Relaxed crystal structures

Sr4ZrO6 (R-3c), relaxed in r2SCAN:
{"group": "R-3c", "cell": {"a": 9.947, "c": 12.14}, "sites": [["Sr", "6a", 0, 0, 0.25], ["Sr", "18e", 0.357, 0, 0.25], ["Zr", "6b", 0, 0, 0], ["O", "36f", 0.0274, 0.1846, 0.3977]]}
